Relaxed surfaces of Lu2Au2Sn (P4/mbm)

Miller indices refer to the conventional cell with roughly a = 7.8 Å, c = 3.7 Å. A slab's termination, or an adsorbate's site, needn't be the most stable one. Unless it was free, the lattice is the bulk crystal's, which may come from another functional.

A (201) slab (16 Au, 16 Lu and 8 Sn atoms), relaxed in r2SCAN:
40
Lattice="7.7424 0 0 0 10.7119 0 0 0 24.6474" pbc="T T F"
Au 6.726 1.903 7.74
Au 4.888 7.259 7.74
Lu 5.132 4.203 8.158
Lu 6.482 9.559 8.158
Sn 3.893 1.126 8.348
Sn 7.72 6.482 8.348
Au 1.124 0.394 8.727
Au 2.748 5.75 8.727
Lu 1.401 3.284 8.829
Lu 2.47 8.64 8.829
Au 6.76 4.521 10.436
Au 4.854 9.877 10.436
Lu 6.642 1.445 10.538
Lu 4.971 6.801 10.538
Sn 3.911 3.576 11.055
Sn 7.703 8.932 11.055
Lu 2.443 0.537 11.369
Lu 1.428 5.893 11.369
Au 1.014 3.04 11.8
Au 2.858 8.396 11.8
Au 4.885 1.356 12.848
Au 6.729 6.712 12.848
Lu 6.314 3.858 13.278
Lu 5.299 9.214 13.278
Sn 0.039 0.819 13.592
Sn 3.832 6.175 13.592
Lu 2.771 2.951 14.109
Lu 1.1 8.307 14.109
Au 0.983 5.231 14.211
Au 2.889 10.587 14.211
Lu 5.272 1.111 15.818
Lu 6.341 6.467 15.818
Au 4.995 4.001 15.92
Au 6.619 9.357 15.92
Sn 0.022 3.269 16.299
Sn 3.849 8.625 16.299
Lu 1.261 0.193 16.489
Lu 2.61 5.549 16.489
Au 2.854 2.493 16.907
Au 1.017 7.849 16.907

A (100) slab (16 Au, 16 Lu and 8 Sn atoms), relaxed in r2SCAN:
40
Lattice="3.7014 0 0 0 15.4848 0 0 0 30.7248" pbc="T T F"
Sn 1.851 11.319 7.79
Au 1.851 14.237 8.336
Au 1.851 6.721 8.351
Lu 0 8.886 9.053
Lu 0 0.943 9.164
Lu 0 5.302 10.135
Au 1.851 2.912 10.238
Lu 0 12.918 10.164
Au 1.851 10.548 10.572
Sn 1.851 7.801 11.597
Sn 1.851 15.439 11.607
Au 1.851 4.864 12.376
Au 1.851 12.629 12.478
Lu 0 2.577 12.648
Lu 0 10.381 12.916
Lu 0 6.392 14.063
Lu 0 14.154 14.136
Au 1.851 0.994 14.307
Au 1.851 8.721 14.371
Sn 1.851 3.838 15.289
Sn 1.851 11.647 15.435
Au 1.851 6.764 16.353
Au 1.851 14.491 16.418
Lu 0 1.331 16.589
Lu 0 9.093 16.662
Lu 0 5.104 17.808
Lu 0 12.908 18.077
Au 1.851 2.856 18.247
Au 1.851 10.621 18.349
Sn 1.851 0.046 19.118
Sn 1.851 7.684 19.128
Au 1.851 4.937 20.153
Au 1.851 12.573 20.487
Lu 0 2.567 20.561
Lu 0 10.183 20.59
Lu 0 14.541 21.561
Lu 0 6.599 21.672
Au 1.851 1.248 22.388
Au 1.851 8.764 22.374
Sn 1.851 4.166 22.935

A (110) slab (12 Au, 12 Lu and 6 Sn atoms), relaxed in r2SCAN with the first 13 atoms held:
30
Lattice="3.7014 0 0 0 10.9494 0 0 0 30.7648" pbc="T T F"
Lu 0 8.212 12.195
Sn 1.851 0 13.095
Sn 1.851 5.475 13.095
Lu 0 2.737 13.994
Au 1.851 8.212 14.418
Au 1.851 1.324 15.832
Au 1.851 4.151 15.832
Lu 0 6.374 15.832
Lu 0 10.05 15.832
Au 1.851 8.212 17.246
Lu 0 2.737 17.67
Sn 1.851 0 18.569
Sn 1.851 5.475 18.569
Sn 1.851 5.489 7.801
Sn 1.851 10.935 7.801
Lu 0 8.212 8.485
Au 1.851 2.737 8.768
Lu 0 0.918 10.368
Lu 0 4.556 10.368
Au 1.851 6.813 10.366
Au 1.851 9.612 10.366
Au 1.851 2.737 11.731
Lu 0 8.212 19.449
Au 1.851 2.737 19.87
Lu 0 0.934 21.273
Lu 0 4.541 21.273
Au 1.851 6.745 21.364
Au 1.851 9.679 21.364
Au 1.851 2.737 22.791
Lu 0 8.212 22.905

A (211) slab (40 Au, 40 Lu and 20 Sn atoms), relaxed in r2SCAN:
100
Lattice="10.7119 0 0 5.1158 16.3832 0 0 0 27.883" pbc="T T F"
Sn 1.503 0.583 7.865
Au 4.609 3.739 8.545
Sn 9.18 4.732 8.715
Au 8.65 7.829 8.66
Au 7.106 11.977 8.736
Lu 13.903 15.485 8.717
Au 11.163 16.155 8.665
Lu 11.403 7.226 8.785
Sn 11.664 13.011 8.762
Lu 6.264 6.115 8.876
Lu 8.653 14.574 8.859
Lu 1.502 3.681 9.039
Au 5.735 14.383 8.965
Au 9.933 1.906 9.074
Au 12.422 10.155 9.094
Lu 4 11.931 9.111
Au 3.295 6.131 9.257
Lu 6.99 2.403 9.442
Lu 9.461 10.491 9.442
Sn 3.7 1.265 9.98
Sn 6.303 9.459 9.985
Lu 3.255 8.497 10.919
Lu 0.703 0.167 11.043
Au 9.734 12.866 11.03
Au 8.509 0.573 11.169
Au 7.351 4.729 11.204
Au 11.054 8.746 11.189
Lu 4.372 4.297 11.319
Lu 6.706 12.806 11.373
Lu 11.207 15.409 11.397
Au 5.572 6.955 11.526
Lu 8.52 7.402 11.472
Sn 11.83 5.803 11.576
Sn 14.34 14.047 11.598
Au 8.306 15.22 11.704
Au 1.867 2.944 11.77
Lu 9.641 3.169 11.819
Au 4.411 11.125 11.78
Lu 12.125 11.434 11.84
Sn 8.963 10.409 12.737
Sn 6.487 2.198 12.758
Lu 3.322 1.104 13.466
Au 9.527 5.504 13.456
Lu 5.863 9.199 13.468
Au 12.222 13.742 13.613
Au 13.65 9.64 13.717
Au 11.141 1.488 13.763
Lu 6.631 5.501 13.937
Sn 3.597 6.717 13.941
Lu 11.274 7.933 13.946
Lu 9.284 13.491 13.894
Sn 6.155 14.909 13.941
Lu 13.738 16.326 13.989
Au 6.765 11.946 14.12
Au 4.255 3.794 14.166
Au 10.799 16.075 14.27
Lu 1.331 4.235 14.415
Au 8.379 7.93 14.427
Lu 3.872 12.329 14.417
Sn 8.942 3.025 15.146
Sn 11.418 11.236 15.125
Lu 5.781 2 16.043
Au 2.783 2.309 16.102
Lu 8.265 10.265 16.064
Au 5.327 10.49 16.113
Au 14.715 14.597 16.179
Sn 6.075 7.631 16.307
Sn 8.681 15.77 16.285
Lu 9.385 6.032 16.411
Au 12.334 6.479 16.357
Lu 0.488 0.628 16.51
Lu 11.814 14.408 16.486
Lu 13.533 9.137 16.564
Au 6.852 4.688 16.694
Au 10.554 8.705 16.679
Au 9.396 12.861 16.714
Lu 6.49 13.266 16.84
Au 8.172 0.568 16.853
Lu 3.938 4.936 16.964
Sn 11.603 3.975 17.898
Sn 14.205 12.169 17.903
Lu 8.445 2.943 18.441
Lu 10.916 11.031 18.441
Au 3.899 7.303 18.626
Lu 3.194 1.503 18.772
Au 5.483 3.279 18.789
Lu 5.692 9.753 18.844
Au 7.973 11.528 18.809
Au 6.574 15.434 18.918
Lu 11.641 7.319 19.007
Lu 14.368 15.243 19.024
Sn 6.241 0.423 19.121
Au 10.799 1.457 19.147
Lu 6.502 6.208 19.098
Au 9.255 5.605 19.223
Sn 8.726 8.702 19.168
Au 11.859 13.662 19.218
Lu 9.118 14.332 19.166
Au 13.297 9.695 19.338
Sn 5.69 12.851 20.018

A (210) slab (24 Au, 24 Lu and 12 Sn atoms), relaxed in r2SCAN:
60
Lattice="3.7014 0 0 0 34.6251 0 0 0 25.6523" pbc="T T F"
Sn 1.851 20.602 7.832
Lu 0 0.292 7.895
Lu 0 17.963 7.876
Lu 0 13.72 8.594
Lu 0 30.895 8.668
Au 1.851 11.444 8.753
Au 1.851 15.902 8.847
Au 1.851 28.622 8.761
Au 1.851 33.07 8.972
Sn 1.851 8.667 9.382
Sn 1.851 25.837 9.388
Au 1.851 22.935 9.511
Au 1.851 5.786 9.627
Au 1.851 1.281 9.796
Au 1.851 18.546 9.986
Lu 0 3.394 10.471
Lu 0 20.738 10.53
Lu 0 11.012 11.01
Lu 0 28.257 11.037
Lu 0 16.58 11.192
Lu 0 33.966 11.227
Sn 1.851 13.807 11.268
Sn 1.851 31.086 11.31
Lu 0 6.958 11.549
Lu 0 24.257 11.531
Au 1.851 4.756 12.309
Au 1.851 9.09 12.318
Au 1.851 22.123 12.318
Au 1.851 26.356 12.337
Sn 1.851 1.731 12.826
Sn 1.851 19.044 12.826
Au 1.851 11.731 13.315
Au 1.851 15.965 13.334
Au 1.851 28.998 13.334
Au 1.851 33.331 13.343
Lu 0 13.831 14.121
Lu 0 31.129 14.103
Sn 1.851 7.001 14.342
Lu 0 4.122 14.425
Sn 1.851 24.28 14.384
Lu 0 21.507 14.461
Lu 0 9.83 14.615
Lu 0 27.075 14.642
Lu 0 17.35 15.123
Lu 0 0.068 15.181
Au 1.851 19.542 15.667
Au 1.851 2.181 15.856
Au 1.851 32.302 16.026
Au 1.851 15.152 16.142
Sn 1.851 12.251 16.265
Sn 1.851 29.421 16.27
Au 1.851 5.018 16.68
Au 1.851 22.186 16.806
Au 1.851 9.465 16.891
Au 1.851 26.643 16.9
Lu 0 7.192 16.984
Lu 0 24.368 17.058
Lu 0 3.171 17.757
Sn 1.851 17.485 17.821
Lu 0 20.125 17.776

A (310) slab (20 Au, 20 Lu and 10 Sn atoms), relaxed in r2SCAN:
50
Lattice="3.7014 0 0 0 24.4836 0 0 0 26.2175" pbc="T T F"
Au 1.851 21.88 7.402
Au 1.851 7.693 7.969
Lu 0 14.527 7.977
Au 1.851 1.802 8.199
Lu 0 10.026 8.157
Sn 1.851 4.7 8.25
Sn 1.851 17.229 8.259
Au 1.851 12.237 8.551
Lu 0 20.004 8.667
Lu 0 23.744 8.702
Lu 0 6.911 10.102
Au 1.851 14.692 10.119
Lu 0 2.725 10.295
Au 1.851 18.982 10.636
Au 1.851 0.429 10.673
Sn 1.851 9.755 10.757
Sn 1.851 21.938 10.778
Lu 0 12.565 10.964
Lu 0 16.697 11.14
Au 1.851 4.802 11.173
Au 1.851 7.339 12.445
Lu 0 20.006 12.74
Lu 0 24.137 12.767
Au 1.851 11.644 13.011
Sn 1.851 2.448 13.109
Sn 1.851 14.69 13.109
Au 1.851 17.737 13.206
Lu 0 5.244 13.451
Lu 0 9.375 13.478
Au 1.851 22.041 13.773
Au 1.851 0.095 15.045
Lu 0 12.683 15.078
Lu 0 16.816 15.254
Sn 1.851 7.442 15.44
Au 1.851 4.467 15.545
Sn 1.851 19.625 15.46
Au 1.851 10.398 15.582
Lu 0 2.172 15.922
Au 1.851 14.688 16.098
Lu 0 22.469 16.116
Lu 0 5.636 17.516
Lu 0 9.377 17.55
Au 1.851 17.143 17.667
Sn 1.851 0.197 17.967
Au 1.851 3.095 18.018
Sn 1.851 12.152 17.959
Lu 0 19.354 18.061
Lu 0 14.854 18.24
Au 1.851 21.688 18.249
Au 1.851 7.5 18.815

A (111) slab (16 Au, 16 Lu and 8 Sn atoms), relaxed in r2SCAN:
40
Lattice="8.5817 0 0 1.5964 8.4319 0 0 0 27.5053" pbc="T T F"
Au 5.288 2.527 7.774
Lu 3.987 0.035 8.349
Au 3.531 6.369 8.462
Sn 6.342 5.196 8.975
Sn 1.034 1.053 9.052
Lu 9.454 6.716 9.341
Lu 3.212 3.67 9.365
Au 8.786 3.786 9.697
Lu 6.579 1.912 10.205
Au 7.082 7.609 10.564
Au 3.523 1.219 10.893
Lu 4.222 6.839 11.211
Au 1.871 5.152 11.623
Lu 1.232 2.352 12.1
Lu 7.53 5.125 12.099
Sn 9.597 7.979 12.344
Sn 4.492 3.673 12.39
Au 7.09 2.324 13.102
Lu 4.995 0.382 13.208
Au 2.147 0.086 13.619
Au 5.438 6.197 13.887
Lu 2.589 5.902 14.297
Au 9.077 3.96 14.403
Sn 3.092 2.61 15.116
Sn 8.166 6.736 15.162
Lu 8.636 1.159 15.406
Lu 6.352 3.932 15.406
Au 5.713 1.131 15.883
Lu 4.959 7.876 16.294
Au 4.062 5.065 16.612
Au 2.099 7.106 16.942
Lu 1.006 4.372 17.3
Au 7.38 2.498 17.808
Lu 4.373 2.614 18.14
Lu 8.308 8 18.165
Sn 1.243 1.087 18.53
Sn 6.55 5.231 18.453
Au 5.65 8.346 19.043
Lu 3.597 6.248 19.156
Au 2.297 3.756 19.732

A (221) slab (20 Au, 20 Lu and 10 Sn atoms), relaxed in r2SCAN:
50
Lattice="10.7119 0 0 5.1158 9.4114 0 0 0 26.2444" pbc="T T F"
Au 4.373 6.239 7.946
Lu 4.181 3.33 8.1
Lu 7.041 7.44 8.451
Au 3.535 0.601 8.554
Sn 7.184 4.077 8.657
Au 10.05 7.628 8.833
Sn 14.756 8.938 8.817
Lu 6.54 0.847 9.194
Au 12.879 4.567 9.639
Au 9.053 2.208 9.66
Lu 1.331 1.801 9.941
Lu 10.076 4.968 9.955
Lu 4.742 5.743 10.634
Sn 12.433 7.363 10.643
Au 7.608 6.059 10.933
Au 6.063 8.426 10.981
Sn 4.311 2.527 11.119
Lu 9.019 8.67 11.227
Lu 9.257 0.274 11.938
Au 6.332 0.586 12.016
Lu 7.442 3.392 12.039
Au 10.326 2.956 12.144
Lu 12.722 4.549 12.654
Au 14.376 7.021 13.007
Sn 1.759 1.046 13.122
Sn 9.673 5.752 13.122
Au 4.97 4.482 13.237
Lu 6.624 6.955 13.59
Au 9.02 8.547 14.1
Au 7.898 1.506 14.228
Lu 11.905 8.112 14.205
Lu 4.973 1.818 14.307
Lu 10.327 2.833 15.017
Sn 15.035 8.977 15.125
Au 2.571 3.077 15.263
Au 11.738 5.445 15.312
Sn 6.913 4.14 15.601
Lu 3.893 5.76 15.611
Lu 2.187 0.291 16.303
Lu 9.27 6.535 16.29
Au 6.467 6.937 16.605
Au 10.293 9.295 16.584
Lu 7.691 1.245 17.05
Sn 4.591 2.566 17.428
Au 9.296 3.876 17.411
Sn 12.163 7.426 17.587
Au 10.696 1.491 17.69
Lu 12.305 4.063 17.794
Lu 4.453 8.174 18.145
Au 4.261 5.264 18.299

A (201) slab with H added as an adsorbate (12 Au, 1 H, 12 Lu and 6 Sn atoms), relaxed in r2SCAN with the first 16 atoms held:
31
Lattice="7.7424 0 0 0 10.7119 0 0 0 21.9721" pbc="T T F"
Au 4.897 4.645 6.523
Au 6.717 10.001 6.523
Lu 5.049 1.599 6.824
Lu 6.565 6.955 6.824
Sn 0.019 3.931 7.1
Sn 3.852 9.287 7.1
Lu 1.384 0.669 7.531
Lu 2.487 6.025 7.531
Au 2.782 3.162 7.669
Au 1.089 8.518 7.669
Au 6.776 1.795 9.033
Au 4.838 7.151 9.033
Lu 5.146 4.171 9.3
Lu 6.467 9.527 9.3
Sn 3.871 1.039 9.736
Sn 0 6.395 9.736
Lu 1.316 3.286 10.168
Lu 2.606 8.612 10.161
Au 0.993 0.306 10.395
Au 2.917 5.679 10.517
Au 6.643 4.148 11.715
Au 4.961 9.6 11.796
Lu 6.411 1.339 11.963
Lu 5.363 6.779 11.977
Sn 3.885 3.416 12.31
Sn 0.058 9.109 12.432
Lu 2.676 0.45 12.656
Lu 1.018 5.9 12.671
Au 1.051 2.807 12.94
Au 2.859 8.088 12.907
H 6.85 6.27 13.343

A (201) slab with H added as an adsorbate (12 Au, 1 H, 12 Lu and 6 Sn atoms), relaxed in r2SCAN with the first 16 atoms held:
31
Lattice="7.7424 0 0 0 10.7119 0 0 0 21.9721" pbc="T T F"
Au 4.897 4.645 6.523
Au 6.717 10.001 6.523
Lu 5.049 1.599 6.824
Lu 6.565 6.955 6.824
Sn 0.019 3.931 7.1
Sn 3.852 9.287 7.1
Lu 1.384 0.669 7.531
Lu 2.487 6.025 7.531
Au 2.782 3.162 7.669
Au 1.089 8.518 7.669
Au 6.776 1.795 9.033
Au 4.838 7.151 9.033
Lu 5.146 4.171 9.3
Lu 6.467 9.527 9.3
Sn 3.871 1.039 9.736
Sn 0 6.395 9.736
Lu 1.27 3.248 10.164
Lu 2.561 8.622 10.172
Au 2.891 5.609 10.358
Au 0.952 0.295 10.467
Au 6.667 4.304 11.814
Au 4.955 9.572 11.786
Lu 6.34 1.406 11.918
Lu 5.048 6.664 12.069
Sn 7.709 8.715 12.28
Sn 3.9 3.47 12.368
Lu 2.724 0.473 12.642
Lu 1.312 5.786 12.662
Au 1.013 2.766 12.925
Au 2.782 8.293 13.033
H 3.222 6.576 13.619

A (201) slab with H added as an adsorbate (12 Au, 1 H, 12 Lu and 6 Sn atoms), relaxed in r2SCAN with the first 16 atoms held:
31
Lattice="7.7424 0 0 0 10.7119 0 0 0 21.9721" pbc="T T F"
Au 4.897 4.645 6.523
Au 6.717 10.001 6.523
Lu 5.049 1.599 6.824
Lu 6.565 6.955 6.824
Sn 0.019 3.931 7.1
Sn 3.852 9.287 7.1
Lu 1.384 0.669 7.531
Lu 2.487 6.025 7.531
Au 2.782 3.162 7.669
Au 1.089 8.518 7.669
Au 6.776 1.795 9.033
Au 4.838 7.151 9.033
Lu 5.146 4.171 9.3
Lu 6.467 9.527 9.3
Sn 3.871 1.039 9.736
Sn 0 6.395 9.736
Lu 1.299 3.247 10.183
Lu 2.597 8.634 10.166
Au 2.903 5.648 10.425
Au 0.96 0.291 10.459
Au 6.696 4.25 11.77
Au 4.972 9.615 11.831
Lu 5.249 6.725 11.926
Lu 6.371 1.397 11.956
Sn 3.871 3.507 12.347
Sn 7.731 8.758 12.301
Lu 2.686 0.498 12.68
Lu 1.215 5.761 12.66
Au 2.846 8.127 12.925
Au 0.983 2.802 13.07
H 1.268 1.41 14.105

A (201) slab with N added as an adsorbate (12 Au, 12 Lu, 1 N and 6 Sn atoms), relaxed in r2SCAN with the first 16 atoms held:
31
Lattice="7.7424 0 0 0 10.7119 0 0 0 21.9721" pbc="T T F"
Au 4.897 4.645 6.523
Au 6.717 10.001 6.523
Lu 5.049 1.599 6.824
Lu 6.565 6.955 6.824
Sn 0.019 3.931 7.1
Sn 3.852 9.287 7.1
Lu 1.384 0.669 7.531
Lu 2.487 6.025 7.531
Au 2.782 3.162 7.669
Au 1.089 8.518 7.669
Au 6.776 1.795 9.033
Au 4.838 7.151 9.033
Lu 5.146 4.171 9.3
Lu 6.467 9.527 9.3
Sn 3.871 1.039 9.736
Sn 0 6.395 9.736
Lu 1.309 3.247 10.164
Lu 2.555 8.644 10.184
Au 2.894 5.632 10.4
Au 0.946 0.309 10.521
Au 6.688 4.299 11.748
Au 4.971 9.511 11.708
Lu 5.178 6.678 11.976
Lu 6.239 1.474 12.09
Sn 7.722 8.728 12.269
Lu 1.272 5.793 12.679
Lu 2.938 0.642 12.79
Au 1.079 2.839 12.902
Sn 4.001 3.815 12.973
Au 2.83 8.184 12.958
N 4.565 1.792 13.283

A (201) slab with N added as an adsorbate (12 Au, 12 Lu, 1 N and 6 Sn atoms), relaxed in r2SCAN with the first 16 atoms held:
31
Lattice="7.7424 0 0 0 10.7119 0 0 0 21.9721" pbc="T T F"
Au 4.897 4.645 6.523
Au 6.717 10.001 6.523
Lu 5.049 1.599 6.824
Lu 6.565 6.955 6.824
Sn 0.019 3.931 7.1
Sn 3.852 9.287 7.1
Lu 1.384 0.669 7.531
Lu 2.487 6.025 7.531
Au 2.782 3.162 7.669
Au 1.089 8.518 7.669
Au 6.776 1.795 9.033
Au 4.838 7.151 9.033
Lu 5.146 4.171 9.3
Lu 6.467 9.527 9.3
Sn 3.871 1.039 9.736
Sn 0 6.395 9.736
Lu 1.302 3.283 10.168
Lu 2.531 8.56 10.191
Au 1.017 0.272 10.288
Au 2.925 5.659 10.509
Au 4.933 9.695 11.703
Au 6.653 4.228 11.807
Lu 5.318 6.822 11.889
Lu 6.631 1.296 12.214
Sn 3.943 3.271 12.21
Sn 7.686 8.985 12.549
Lu 1.059 6.01 12.612
Lu 2.393 0.391 12.808
Au 2.912 8.134 12.918
Au 1.21 3.173 13.003
N 0.378 0.298 13.285

A (201) slab (12 Au, 12 Lu and 6 Sn atoms), relaxed in r2SCAN with the first 16 atoms held:
30
Lattice="7.7424 0 0 0 10.7119 0 0 0 21.9721" pbc="T T F"
Au 4.897 4.645 6.523
Au 6.717 10.001 6.523
Lu 5.049 1.599 6.824
Lu 6.565 6.955 6.824
Sn 0.019 3.931 7.1
Sn 3.852 9.287 7.1
Lu 1.384 0.669 7.531
Lu 2.487 6.025 7.531
Au 2.782 3.162 7.669
Au 1.089 8.518 7.669
Au 6.776 1.795 9.033
Au 4.838 7.151 9.033
Lu 5.146 4.171 9.3
Lu 6.467 9.527 9.3
Sn 3.871 1.039 9.736
Sn 0 6.395 9.736
Lu 1.277 3.263 10.172
Lu 2.594 8.62 10.172
Au 0.966 0.287 10.441
Au 2.904 5.642 10.439
Au 6.649 4.275 11.81
Au 4.966 9.63 11.81
Lu 6.353 1.413 11.939
Lu 5.257 6.768 11.94
Sn 3.886 3.505 12.368
Sn 7.727 8.858 12.367
Lu 2.699 0.481 12.648
Lu 1.175 5.838 12.648
Au 1.025 2.789 12.948
Au 2.847 8.146 12.949
